Relaxed point defects in ZnGeF6 (R-3)

Each is one defect in a periodic cell, named by the atoms that it adds and removes. Nearby atoms may have rearranged, and its site needn't be the most stable one. Unless it was free, the lattice is the bulk crystal's, which may come from another functional.

Zn in place of one F atom (F47Ge8Zn9, charge -2, atomic moments summing to 0.8 μB), loosely relaxed in r2SCAN:
64
Lattice="-4.9617 -8.594 0 -9.9235 0 0 -4.9617 -2.8647 -8.8538" pbc="T T T"
Zn -12.393 -7.146 -8.813
Zn -7.506 -7.087 -8.826
Zn -9.845 -2.863 -8.841
Zn -4.998 -2.916 -8.821
Zn -18.283 -10.02 -7.888
F -16.899 -8.721 -7.921
F -13.951 -10.183 -7.778
F -11.454 -8.467 -7.703
F -9.147 -7.101 -7.724
F -13.919 -7.007 -7.729
F -11.621 -5.566 -7.676
F -6.748 -5.619 -7.662
F -13.86 -4.35 -7.663
F -8.927 -4.299 -7.671
F -6.667 -3.092 -7.702
F -11.638 -3.036 -7.722
Ge -14.854 -8.574 -6.675
Ge -9.887 -8.617 -6.668
Ge -12.389 -4.335 -6.62
Ge -7.45 -4.31 -6.621
F -13.083 -2.941 -5.678
F -10.78 -9.876 -5.551
F -10.584 -7.263 -5.609
F -10.904 -4.365 -5.581
F -5.958 -4.318 -5.59
F -8.129 -3.019 -5.559
F -15.738 -10.1 -5.454
F -13.3 -8.625 -5.47
F -13.165 -5.499 -5.491
F -8.23 -5.543 -5.548
F -8.413 -8.585 -5.352
F -15.691 -7.103 -5.431
Zn -12.431 -10.009 -4.485
Zn -9.913 -5.783 -4.49
Zn -17.294 -9.948 -4.402
Zn -4.999 -5.723 -4.437
F -11.635 -8.482 -3.319
F -13.839 -7.064 -3.327
F -11.527 -5.915 -3.265
F -9.349 -4.248 -3.267
F -4.363 -4.196 -3.273
F -9.113 -1.691 -3.275
F -4.111 -1.658 -3.293
F -6.711 -8.432 -3.211
F -8.907 -7.01 -3.243
F -6.61 -5.836 -3.159
F -11.463 -2.776 -3.167
F -6.464 -2.704 -3.242
Ge -12.367 -7.194 -2.299
Ge -7.432 -7.126 -2.193
Ge -9.938 -2.898 -2.211
Ge -4.972 -2.837 -2.236
F -13.171 -8.496 -1.34
F -8.256 -8.445 -1.261
F -13.11 -5.888 -1.26
F -8.417 -2.995 -1.252
F -10.938 -7.287 -1.178
F -5.804 -4.031 -1.165
F -3.473 -2.96 -1.223
F -5.562 -1.485 -1.174
F -5.978 -7.247 -1.124
F -8.12 -5.831 -1.14
F -10.78 -4.087 -1.12
F -10.551 -1.549 -1.148

Zn in place of one Ge atom (F48Ge7Zn9, charge -2), relaxed in r2SCAN:
64
Lattice="-4.9617 -8.594 0 -9.9235 0 0 -4.9617 -2.8647 -8.8538" pbc="T T T"
F -14.349 -9.972 -7.695
F -9.301 -9.932 -7.709
F -16.353 -8.372 -7.694
F -13.965 -7.44 -7.696
F -9.11 -7.369 -7.681
F -11.754 -5.618 -7.68
F -13.879 -4.167 -7.708
F -8.916 -4.2 -7.68
F -6.598 -3.083 -7.707
F -11.434 -8.499 -7.624
F -6.774 -5.648 -7.627
F -11.574 -3.039 -7.627
Ge -14.889 -8.594 -6.641
Ge -9.925 -8.594 -6.642
Ge -12.407 -4.297 -6.642
Ge -7.445 -4.297 -6.642
F -8.419 -8.69 -5.658
F -13.239 -5.555 -5.657
F -8.116 -2.945 -5.657
F -10.743 -9.819 -5.602
F -15.812 -9.748 -5.586
F -13.424 -8.816 -5.588
F -10.551 -7.257 -5.574
F -15.427 -7.216 -5.589
F -8.292 -5.51 -5.576
F -10.935 -4.427 -5.575
F -5.975 -4.392 -5.604
F -13.059 -2.976 -5.602
Zn -9.928 -5.731 -4.411
Zn -4.933 -5.649 -4.365
Zn -7.389 -1.496 -4.362
Zn -2.572 -1.447 -4.36
F -4.142 -4.293 -3.353
F -11.762 -8.467 -3.278
F -6.767 -8.473 -3.255
F -13.883 -7.092 -3.255
F -8.927 -7.054 -3.267
F -6.633 -5.951 -3.278
F -11.574 -5.932 -3.266
F -9.278 -4.199 -3.271
F -6.617 -2.86 -3.348
F -11.38 -2.767 -3.279
F -4.139 -1.435 -3.345
F -9.128 -1.617 -3.249
Ge -12.407 -7.161 -2.214
Ge -7.445 -7.161 -2.215
Ge -9.926 -2.865 -2.214
Zn -4.967 -2.867 -2.214
F -13.24 -8.391 -1.163
F -8.257 -8.372 -1.152
F -5.963 -7.269 -1.163
F -10.931 -7.23 -1.175
F -13.052 -5.855 -1.151
F -8.124 -5.851 -1.174
F -10.725 -4.112 -1.18
F -10.575 -1.531 -1.159
F -5.793 -4.297 -1.083
F -8.473 -2.962 -1.15
F -3.317 -2.871 -1.081
F -5.789 -1.437 -1.077
Zn -7.359 -4.283 -0.066
Zn -2.539 -4.233 -0.066
Zn -4.995 -0.081 -0.068
Zn -14.886 -8.593 -0.018

Ge in place of one F atom (F47Ge9Zn8, charge +1), loosely relaxed in r2SCAN:
64
Lattice="-4.9617 -8.594 0 -9.9235 0 0 -4.9617 -2.8647 -8.8538" pbc="T T T"
F -8.653 -7.527 -7.819
F -14.223 -9.87 -7.691
F -11.95 -8.532 -7.706
F -16.246 -8.352 -7.715
F -14.076 -7.253 -7.654
F -11.81 -5.633 -7.734
F -6.638 -5.51 -7.678
F -8.806 -4.169 -7.748
F -13.853 -4.062 -7.71
F -11.464 -3.117 -7.678
F -6.509 -2.986 -7.614
Ge -18.072 -9.396 -7.48
Ge -10.494 -8.849 -6.678
Ge -12.374 -4.307 -6.654
Ge -14.781 -8.538 -6.599
Ge -7.404 -4.255 -6.609
F -10.672 -7.34 -5.662
F -8.248 -5.551 -5.665
F -15.669 -9.793 -5.633
F -8.125 -8.805 -5.641
F -13.268 -5.477 -5.62
F -10.906 -4.491 -5.617
F -8.159 -2.971 -5.599
F -12.971 -2.919 -5.641
F -13.359 -8.682 -5.516
F -15.483 -7.246 -5.542
F -5.974 -4.35 -5.516
F -10.987 -9.976 -5.342
Zn -9.888 -5.864 -4.529
Zn -4.939 -5.691 -4.411
Zn -7.609 -1.519 -4.255
Zn -12.344 -1.446 -4.305
F -9.248 -4.238 -3.377
F -8.849 -7.123 -3.339
F -11.491 -6.019 -3.291
F -11.468 -2.925 -3.305
F -9.286 -1.62 -3.27
F -4.192 -1.642 -3.321
F -11.842 -8.568 -3.158
F -6.707 -8.53 -3.166
F -13.867 -7.001 -3.236
F -6.554 -5.95 -3.236
F -4.333 -4.181 -3.218
F -6.532 -2.826 -3.15
Ge -9.961 -2.991 -2.309
Ge -7.421 -7.155 -2.22
Ge -12.393 -7.147 -2.204
Ge -4.992 -2.834 -2.208
F -8.123 -5.795 -1.264
F -8.491 -2.936 -1.254
F -8.253 -8.369 -1.167
F -12.947 -5.755 -1.185
F -10.665 -4.261 -1.244
F -3.455 -2.825 -1.235
F -10.727 -1.739 -1.207
F -5.61 -1.489 -1.172
F -13.335 -8.298 -1.112
F -10.948 -7.301 -1.123
F -5.979 -7.266 -1.08
F -5.737 -4.045 -1.065
Zn -10.053 -0.223 -0.171
Zn -7.52 -4.235 -0.105
Zn -12.255 -3.983 -0.148
Zn -9.859 -8.584 -0.002

Ge in place of one F atom (F47Ge9Zn8, charge +3), loosely relaxed in r2SCAN:
64
Lattice="-4.9617 -8.594 0 -9.9235 0 0 -4.9617 -2.8647 -8.8538" pbc="T T T"
Ge -17.56 -10.027 -8.087
F -16.352 -8.426 -7.773
F -14.294 -9.928 -7.694
F -11.34 -8.489 -7.702
F -9.047 -7.587 -7.707
F -13.996 -7.385 -7.674
F -11.808 -5.627 -7.697
F -8.886 -4.26 -7.679
F -13.824 -3.986 -7.717
F -11.463 -3.083 -7.692
F -6.728 -5.604 -7.65
F -6.619 -3.045 -7.648
Ge -14.8 -8.574 -6.604
Ge -12.411 -4.356 -6.593
Ge -7.441 -4.301 -6.59
Ge -10.081 -8.37 -6.46
F -15.829 -9.76 -5.701
F -8.524 -8.818 -5.697
F -12.972 -2.89 -5.683
F -10.793 -9.779 -5.645
F -15.5 -7.247 -5.624
F -8.262 -5.566 -5.59
F -13.312 -5.51 -5.59
F -10.927 -4.438 -5.593
F -5.966 -4.351 -5.564
F -8.139 -2.973 -5.592
F -13.369 -8.743 -5.545
F -10.685 -7.079 -5.475
Zn -5.033 -5.686 -4.413
Zn -7.485 -1.51 -4.384
Zn -9.839 -5.615 -4.33
Zn -12.37 -1.461 -4.31
F -11.334 -2.899 -3.388
F -6.778 -8.454 -3.317
F -13.92 -7.019 -3.263
F -6.48 -2.769 -3.25
F -4.161 -1.638 -3.319
F -11.791 -8.532 -3.182
F -8.934 -7.05 -3.232
F -11.518 -5.945 -3.161
F -6.62 -5.893 -3.23
F -9.097 -4.187 -3.228
F -4.323 -4.195 -3.237
F -9.129 -1.606 -3.211
Ge -12.458 -7.159 -2.277
Ge -9.921 -2.922 -2.255
Ge -7.423 -7.15 -2.23
Ge -4.988 -2.843 -2.238
F -10.825 -1.685 -1.272
F -8.195 -8.444 -1.218
F -5.939 -7.31 -1.162
F -10.741 -4.189 -1.238
F -3.49 -2.883 -1.204
F -5.599 -1.48 -1.202
F -13.378 -8.302 -1.092
F -8.074 -5.878 -1.121
F -13.035 -5.85 -1.064
F -5.787 -4.041 -1.137
F -8.54 -2.893 -1.088
F -11.174 -7.35 -0.905
Zn -0.272 -0.276 -0.161
Zn -7.465 -4.28 -0.086
Zn -2.434 -4.049 -0.093
Zn -4.759 -0.089 -0.04

Ge in place of one F atom (F47Ge9Zn8, charge +5), loosely relaxed in r2SCAN:
64
Lattice="-4.9617 -8.594 0 -9.9235 0 0 -4.9617 -2.8647 -8.8538" pbc="T T T"
Zn -7.23 -6.726 -8.793
Zn -9.567 -3.06 -8.805
Ge -17.391 -10.003 -8.626
F -9.028 -9.97 -7.817
F -16.586 -8.638 -7.806
F -11.444 -8.494 -7.787
F -11.624 -2.776 -7.812
F -14.345 -9.986 -7.658
F -14.074 -7.501 -7.667
F -11.9 -5.522 -7.691
F -13.908 -4 -7.678
F -6.58 -5.504 -7.473
F -8.862 -4.344 -7.543
F -6.74 -2.922 -7.527
F -8.865 -7.469 -7.33
Ge -10.232 -8.226 -6.598
Ge -14.675 -8.673 -6.462
Ge -12.56 -4.346 -6.523
Ge -7.413 -4.235 -6.45
F -10.98 -4.317 -5.677
F -15.764 -9.798 -5.599
F -15.452 -7.319 -5.612
F -13.022 -2.858 -5.628
F -10.209 -9.572 -5.546
F -13.177 -8.829 -5.527
F -10.774 -6.963 -5.541
F -13.368 -5.53 -5.504
F -8.164 -5.537 -5.457
F -8.211 -2.946 -5.472
F -5.938 -4.18 -5.433
Zn -5.104 -5.65 -4.375
Zn -9.823 -5.485 -4.379
Zn -12.323 -1.586 -4.205
Zn -7.527 -1.607 -4.198
F -6.913 -8.429 -3.442
F -11.672 -8.529 -3.296
F -13.936 -7.098 -3.316
F -11.564 -5.802 -3.288
F -11.361 -2.985 -3.251
F -9.011 -6.979 -3.228
F -6.654 -5.874 -3.215
F -9.094 -4.134 -3.151
F -4.115 -1.716 -3.224
F -4.325 -4.27 -3.082
F -6.462 -2.792 -3.124
F -9.217 -1.539 -3.135
Ge -12.389 -7.131 -2.535
Ge -7.474 -7.154 -2.266
Ge -9.932 -2.891 -2.158
Ge -4.959 -2.879 -2.121
F -5.935 -7.384 -1.267
F -8.193 -8.473 -1.25
F -13.167 -8.26 -1.098
F -11.063 -7.239 -1.087
F -12.99 -5.911 -1.085
F -8.077 -5.916 -1.093
F -10.683 -4.208 -1.12
F -3.478 -2.916 -1.054
F -10.831 -1.682 -1.132
F -5.559 -1.461 -1.121
F -5.776 -4.022 -0.98
F -8.524 -2.799 -1.044
Zn -7.567 -4.241 -0.133
Zn -0.381 -0.178 -0.016

Ge in place of one F atom (F47Ge9Zn8, charge -1), loosely relaxed in r2SCAN:
64
Lattice="-4.9617 -8.594 0 -9.9235 0 0 -4.9617 -2.8647 -8.8538" pbc="T T T"
Zn -7.497 -7.043 -8.827
Zn -9.859 -2.872 -8.847
Zn -5.047 -2.867 -8.78
Ge -18.302 -10.098 -7.812
F -16.224 -8.269 -7.766
F -9.108 -7.093 -7.763
F -14.242 -9.892 -7.702
F -11.534 -8.46 -7.689
F -6.762 -5.557 -7.662
F -11.456 -3.328 -7.712
F -6.776 -3.027 -7.653
F -13.974 -7.299 -7.629
F -11.647 -5.792 -7.597
F -13.82 -4.537 -7.629
F -8.969 -4.229 -7.648
Ge -9.905 -8.612 -6.701
Ge -14.844 -8.537 -6.648
Ge -12.362 -4.466 -6.616
Ge -7.485 -4.284 -6.594
F -15.742 -9.774 -5.668
F -13.031 -2.972 -5.744
F -13.422 -8.697 -5.559
F -10.579 -7.258 -5.636
F -15.51 -7.23 -5.568
F -8.26 -5.541 -5.556
F -5.981 -4.362 -5.567
F -10.808 -9.862 -5.531
F -10.927 -4.437 -5.516
F -8.17 -2.993 -5.524
F -13.172 -5.568 -5.434
F -8.425 -8.514 -5.304
Zn -7.453 -9.936 -4.462
Zn -12.386 -10.026 -4.436
Zn -9.923 -5.82 -4.44
Zn -4.997 -5.713 -4.415
F -11.658 -8.405 -3.426
F -13.862 -6.999 -3.258
F -6.665 -5.89 -3.303
F -9.359 -4.222 -3.27
F -4.326 -4.195 -3.279
F -11.418 -2.675 -3.31
F -9.087 -1.669 -3.304
F -4.148 -1.653 -3.311
F -6.755 -8.467 -3.219
F -8.96 -7.056 -3.205
F -11.548 -5.887 -3.18
F -6.474 -2.765 -3.23
Ge -12.36 -7.211 -2.26
Ge -7.45 -7.129 -2.217
Ge -9.951 -2.852 -2.242
Ge -4.964 -2.851 -2.24
F -13.107 -8.587 -1.436
F -3.448 -2.931 -1.253
F -8.256 -8.384 -1.159
F -10.897 -7.321 -1.174
F -5.992 -7.17 -1.195
F -8.146 -5.794 -1.197
F -5.767 -4.082 -1.187
F -10.849 -4.032 -1.201
F -8.474 -3.023 -1.199
F -10.556 -1.506 -1.184
F -5.576 -1.519 -1.188
F -13.05 -5.959 -1.075
Zn -7.422 -4.312 -0.029

Ge in place of one F atom (F47Ge9Zn8, charge -3), loosely relaxed in r2SCAN:
64
Lattice="-4.9617 -8.594 0 -9.9235 0 0 -4.9617 -2.8647 -8.8538" pbc="T T T"
Zn -14.872 -11.414 -8.825
Zn -12.353 -7.028 -8.835
Zn -7.713 -7.481 -8.635
Zn -14.752 -3.138 -8.57
Ge -18.405 -9.928 -7.839
F -16.011 -8.438 -7.827
F -11.712 -5.555 -7.778
F -14.279 -4.862 -7.846
F -11.482 -2.833 -7.824
F -11.575 -8.435 -7.701
F -9.358 -6.941 -7.654
F -6.931 -5.759 -7.68
F -8.98 -4.223 -7.653
F -6.717 -3.174 -7.7
F -14.027 -9.955 -7.609
F -13.886 -7.351 -7.585
Ge -14.719 -8.6 -6.615
Ge -10.022 -8.516 -6.615
Ge -7.494 -4.395 -6.642
Ge -12.603 -4.405 -6.532
F -13.17 -1.979 -5.981
F -15.627 -9.79 -5.593
F -15.551 -7.326 -5.596
F -10.796 -7.266 -5.556
F -5.983 -4.478 -5.613
F -10.858 -9.88 -5.477
F -13.342 -8.714 -5.481
F -8.232 -5.583 -5.508
F -10.805 -4.464 -5.542
F -8.101 -3.066 -5.548
F -13.234 -5.955 -5.446
F -8.486 -8.199 -5.265
Zn -7.444 -9.693 -4.468
Zn -9.955 -5.802 -4.49
Zn -14.871 -5.805 -4.448
Zn -7.446 -1.529 -4.384
F -11.642 -8.516 -3.368
F -4.306 -4.175 -3.375
F -13.932 -7.233 -3.31
F -11.601 -5.975 -3.328
F -11.457 -2.621 -3.333
F -9.108 -1.71 -3.311
F -6.748 -8.396 -3.159
F -6.562 -5.879 -3.221
F -9.408 -4.231 -3.233
F -6.411 -2.785 -3.201
F -4.074 -1.645 -3.247
F -8.906 -6.927 -3.134
Ge -12.4 -7.247 -2.325
Ge -10.031 -2.867 -2.224
Ge -4.885 -2.892 -2.22
Ge -7.416 -7.062 -2.119
F -13.157 -5.842 -1.455
F -13.101 -8.59 -1.394
F -10.922 -7.235 -1.265
F -8.495 -3.016 -1.259
F -10.581 -1.444 -1.26
F -5.747 -4.137 -1.222
F -10.914 -4.016 -1.171
F -3.431 -3.102 -1.191
F -5.504 -1.559 -1.17
F -8.304 -8.322 -1.136
F -5.991 -7.216 -1.078
F -8.091 -5.718 -1.125

Ge in place of one F atom (F47Ge9Zn8, charge +2, atomic moments summing to 0.8 μB), loosely relaxed in r2SCAN:
64
Lattice="-4.9617 -8.594 0 -9.9235 0 0 -4.9617 -2.8647 -8.8538" pbc="T T T"
F -14.295 -9.894 -7.694
Ge -17.814 -9.84 -7.736
F -16.388 -8.376 -7.699
F -11.506 -8.444 -7.723
F -9.016 -7.384 -7.73
F -14.054 -7.347 -7.683
F -11.816 -5.644 -7.725
F -6.681 -5.559 -7.659
F -8.842 -4.218 -7.71
F -13.848 -4.029 -7.708
F -11.472 -3.121 -7.694
F -6.559 -3.022 -7.635
Ge -10.053 -8.571 -6.656
Ge -14.81 -8.556 -6.599
Ge -12.39 -4.351 -6.634
Ge -7.415 -4.274 -6.593
F -15.798 -9.767 -5.679
F -8.36 -8.813 -5.685
F -12.964 -2.873 -5.715
F -10.812 -9.823 -5.57
F -10.561 -7.25 -5.584
F -15.495 -7.24 -5.577
F -13.299 -5.488 -5.601
F -8.242 -5.538 -5.604
F -10.928 -4.478 -5.602
F -8.132 -2.953 -5.602
F -13.38 -8.705 -5.541
F -5.959 -4.352 -5.535
Zn -9.875 -5.762 -4.419
Zn -4.988 -5.701 -4.387
Zn -7.471 -1.483 -4.391
Zn -2.472 -1.418 -4.296
F -11.403 -2.883 -3.387
F -8.892 -7.108 -3.275
F -9.217 -4.261 -3.283
F -4.314 -4.175 -3.251
F -9.15 -1.667 -3.261
F -4.201 -1.618 -3.326
F -11.842 -8.548 -3.178
F -6.725 -8.48 -3.249
F -11.543 -5.97 -3.205
F -6.602 -5.917 -3.227
F -6.504 -2.789 -3.238
F -13.901 -6.978 -3.146
Ge -9.959 -2.962 -2.294
Ge -12.401 -7.169 -2.189
Ge -7.421 -7.158 -2.215
Ge -5.002 -2.839 -2.242
F -10.778 -1.681 -1.283
F -8.204 -8.43 -1.184
F -8.109 -5.859 -1.172
F -10.795 -4.179 -1.237
F -8.549 -2.959 -1.158
F -3.48 -2.854 -1.246
F -5.624 -1.504 -1.189
F -10.977 -7.336 -1.075
F -5.95 -7.286 -1.123
F -5.774 -4.061 -1.15
F -13.319 -8.305 -1.025
F -12.976 -5.873 -0.96
Zn -0.216 -0.261 -0.176
Zn -7.481 -4.283 -0.095
Zn -2.477 -4.011 -0.061
Zn -4.832 -0.055 -0.034

Ge in place of one F atom (F47Ge9Zn8, charge +4, atomic moments summing to 0.9 μB), loosely relaxed in r2SCAN:
64
Lattice="-4.9617 -8.594 0 -9.9235 0 0 -4.9617 -2.8647 -8.8538" pbc="T T T"
Zn -7.285 -6.785 -8.827
Zn -9.608 -3.024 -8.82
Ge -17.389 -10.017 -8.331
F -11.572 -8.472 -7.781
F -11.482 -3.073 -7.757
F -14.365 -9.929 -7.672
F -9.4 -9.887 -7.698
F -16.41 -8.396 -7.716
F -14.046 -7.39 -7.66
F -11.875 -5.619 -7.672
F -13.854 -3.977 -7.689
F -8.878 -4.323 -7.567
F -6.73 -2.945 -7.566
F -6.611 -5.5 -7.549
F -8.889 -7.541 -7.363
Ge -10.238 -8.431 -6.689
Ge -12.455 -4.334 -6.576
Ge -14.769 -8.575 -6.54
Ge -7.418 -4.252 -6.483
F -15.836 -9.731 -5.65
F -12.939 -2.815 -5.692
F -15.449 -7.242 -5.564
F -10.654 -7.124 -5.587
F -10.946 -4.409 -5.608
F -10.537 -9.652 -5.478
F -13.296 -8.776 -5.547
F -13.33 -5.456 -5.519
F -8.169 -5.549 -5.488
F -5.929 -4.224 -5.481
F -8.17 -2.943 -5.499
Zn -9.843 -5.624 -4.395
Zn -5.052 -5.64 -4.369
Zn -7.459 -1.521 -4.304
Zn -12.271 -1.574 -4.207
F -6.842 -8.439 -3.395
F -11.364 -3.005 -3.274
F -4.088 -1.684 -3.271
F -11.771 -8.522 -3.179
F -13.921 -7.003 -3.192
F -8.972 -7.047 -3.249
F -11.528 -5.872 -3.193
F -6.64 -5.876 -3.226
F -9.125 -4.207 -3.188
F -6.437 -2.766 -3.194
F -9.182 -1.601 -3.238
F -4.289 -4.227 -3.128
Ge -12.402 -7.118 -2.331
Ge -7.454 -7.15 -2.258
Ge -9.902 -2.912 -2.216
Ge -4.953 -2.85 -2.168
F -8.187 -8.461 -1.234
F -5.948 -7.336 -1.228
F -10.768 -1.641 -1.228
F -5.555 -1.457 -1.169
F -8.1 -5.888 -1.135
F -10.665 -4.161 -1.125
F -3.47 -2.89 -1.099
F -8.477 -2.795 -1.12
F -13.262 -8.211 -0.968
F -11.07 -7.295 -0.974
F -5.769 -4.019 -1.046
F -12.957 -5.86 -0.949
Zn -7.558 -4.224 -0.151
Zn -0.351 -0.195 -0.042

Ge in place of one F atom (F47Ge9Zn8, charge -2, atomic moments summing to 0.7 μB), loosely relaxed in r2SCAN:
64
Lattice="-4.9617 -8.594 0 -9.9235 0 0 -4.9617 -2.8647 -8.8538" pbc="T T T"
Zn -12.399 -7.055 -8.829
Zn -7.495 -7.12 -8.842
Zn -9.927 -2.877 -8.829
Zn -14.809 -3.287 -8.697
F -14.218 -4.933 -7.896
F -16.317 -8.44 -7.752
F -11.66 -5.643 -7.752
F -11.492 -2.836 -7.784
F -14.188 -9.929 -7.657
F -11.455 -8.399 -7.729
F -14.055 -7.418 -7.71
F -9.111 -7.063 -7.733
F -6.819 -5.622 -7.689
F -8.941 -4.217 -7.658
F -6.687 -3.092 -7.666
Ge -18.455 -10.282 -7.615
Ge -9.896 -8.48 -6.653
Ge -14.879 -8.597 -6.649
Ge -7.47 -4.317 -6.61
Ge -12.567 -4.524 -6.504
F -3.448 -2.176 -5.764
F -15.76 -9.793 -5.619
F -15.61 -7.29 -5.616
F -10.675 -7.215 -5.626
F -5.961 -4.414 -5.586
F -10.845 -9.775 -5.531
F -13.462 -8.703 -5.548
F -13.238 -6.049 -5.454
F -8.206 -5.554 -5.536
F -10.801 -4.516 -5.514
F -8.113 -2.999 -5.549
F -8.42 -8.237 -5.315
Zn -14.878 -5.787 -4.454
Zn -12.4 -10.014 -4.448
Zn -7.486 -9.742 -4.404
Zn -9.918 -5.823 -4.442
F -11.704 -8.43 -3.384
F -4.318 -4.15 -3.36
F -11.435 -2.694 -3.377
F -9.322 -4.238 -3.278
F -6.454 -2.741 -3.259
F -9.108 -1.664 -3.349
F -6.726 -8.426 -3.157
F -13.936 -7.064 -3.16
F -11.61 -5.903 -3.229
F -6.544 -5.906 -3.194
F -4.148 -1.577 -3.241
F -8.874 -6.965 -3.136
Ge -9.975 -2.876 -2.311
Ge -4.956 -2.855 -2.254
Ge -12.383 -7.199 -2.241
Ge -7.386 -7.102 -2.102
F -13.109 -8.561 -1.344
F -8.476 -3.006 -1.302
F -3.443 -2.978 -1.264
F -10.632 -1.51 -1.316
F -10.871 -7.269 -1.247
F -5.76 -4.097 -1.226
F -10.846 -4.046 -1.228
F -5.582 -1.546 -1.176
F -8.285 -8.353 -1.125
F -5.958 -7.29 -1.052
F -13.035 -5.9 -1.11
F -8.057 -5.756 -1.111

Ge in place of one Zn atom (F48Ge9Zn7, charge +2), loosely relaxed in r2SCAN:
64
Lattice="-4.9617 -8.594 0 -9.9235 0 0 -4.9617 -2.8647 -8.8538" pbc="T T T"
F -9.354 -10.083 -7.81
F -13.971 -4.043 -7.807
F -6.432 -3.064 -7.808
F -14.273 -9.942 -7.692
F -11.393 -8.516 -7.712
F -16.354 -8.441 -7.69
F -9.101 -7.459 -7.72
F -14.015 -7.389 -7.689
F -11.822 -5.571 -7.726
F -6.771 -5.612 -7.714
F -8.834 -4.162 -7.725
F -11.592 -3.055 -7.707
Ge -14.88 -8.593 -6.641
Ge -9.972 -8.573 -6.623
Ge -7.438 -4.358 -6.623
Ge -12.349 -4.265 -6.623
F -8.461 -8.786 -5.69
F -13.291 -5.461 -5.685
F -8.006 -2.943 -5.688
F -15.74 -9.801 -5.592
F -10.759 -9.843 -5.635
F -13.403 -8.732 -5.592
F -15.499 -7.246 -5.59
F -10.591 -7.248 -5.586
F -8.276 -5.559 -5.59
F -10.893 -4.396 -5.589
F -5.943 -4.408 -5.638
F -13.054 -2.947 -5.636
Zn -17.362 -10.026 -4.431
Zn -12.401 -10.026 -4.432
Zn -14.883 -5.729 -4.43
Zn -9.922 -5.734 -4.425
F -8.944 -7.07 -3.267
F -11.569 -5.905 -3.268
F -9.25 -4.216 -3.273
F -4.341 -4.214 -3.271
F -6.438 -2.727 -3.27
F -4.099 -1.66 -3.271
F -11.835 -8.518 -3.172
F -6.782 -8.516 -3.224
F -13.901 -7.054 -3.223
F -6.55 -6.001 -3.175
F -11.379 -2.677 -3.174
F -9.081 -1.62 -3.229
Ge -7.485 -7.2 -2.233
Ge -12.407 -7.106 -2.235
Ge -9.869 -2.889 -2.239
Ge -4.961 -2.867 -2.22
F -8.243 -8.412 -1.152
F -5.824 -4.072 -1.174
F -3.487 -3.017 -1.172
F -8.446 -2.944 -1.151
F -5.568 -1.517 -1.17
F -13.409 -8.398 -1.055
F -5.87 -7.42 -1.056
F -11.011 -7.299 -1.133
F -8.017 -5.893 -1.131
F -13.073 -5.847 -1.147
F -10.737 -4.001 -1.14
F -10.487 -1.378 -1.054
Zn -9.919 -8.594 -0.005
Zn -12.401 -4.296 -0.005
Zn -7.439 -4.297 -0.005
Ge -9.92 -0.003 -0.003
